Relaxed crystal structures

ErPtSb (F-43m), relaxed in r2SCAN+rVV10:
{"group": "F-43m", "cell": {"a": 6.507}, "sites": [["Er", "4a", 0, 0, 0], ["Sb", "4b", 0.5, 0.5, 0.5], ["Pt", "4c", 0.25, 0.25, 0.25]]}

ErAuSb (F-43m), relaxed in r2SCAN+rVV10:
{"group": "F-43m", "cell": {"a": 6.692}, "sites": [["Er", "4a", 0, 0, 0], ["Sb", "4b", 0.5, 0.5, 0.5], ["Au", "4c", 0.25, 0.25, 0.25]]}

ErAuSn (F-43m), relaxed in r2SCAN+rVV10:
{"group": "F-43m", "cell": {"a": 6.616}, "sites": [["Er", "4a", 0, 0, 0], ["Sn", "4b", 0.5, 0.5, 0.5], ["Au", "4c", 0.25, 0.25, 0.25]]}

ErIrSb (F-43m), relaxed in r2SCAN+rVV10:
{"group": "F-43m", "cell": {"a": 6.47}, "sites": [["Er", "4a", 0, 0, 0], ["Sb", "4b", 0.5, 0.5, 0.5], ["Ir", "4c", 0.25, 0.25, 0.25]]}

ErPdSb (P63mc), relaxed in r2SCAN+rVV10:
{"group": "P6_3mc", "cell": {"a": 4.532, "c": 7.347}, "sites": [["Er", "2a", 0, 0, 0], ["Pd", "2b", "1/3", "2/3", 0.3401], ["Sb", "2b", "1/3", "2/3", 0.7271]]}
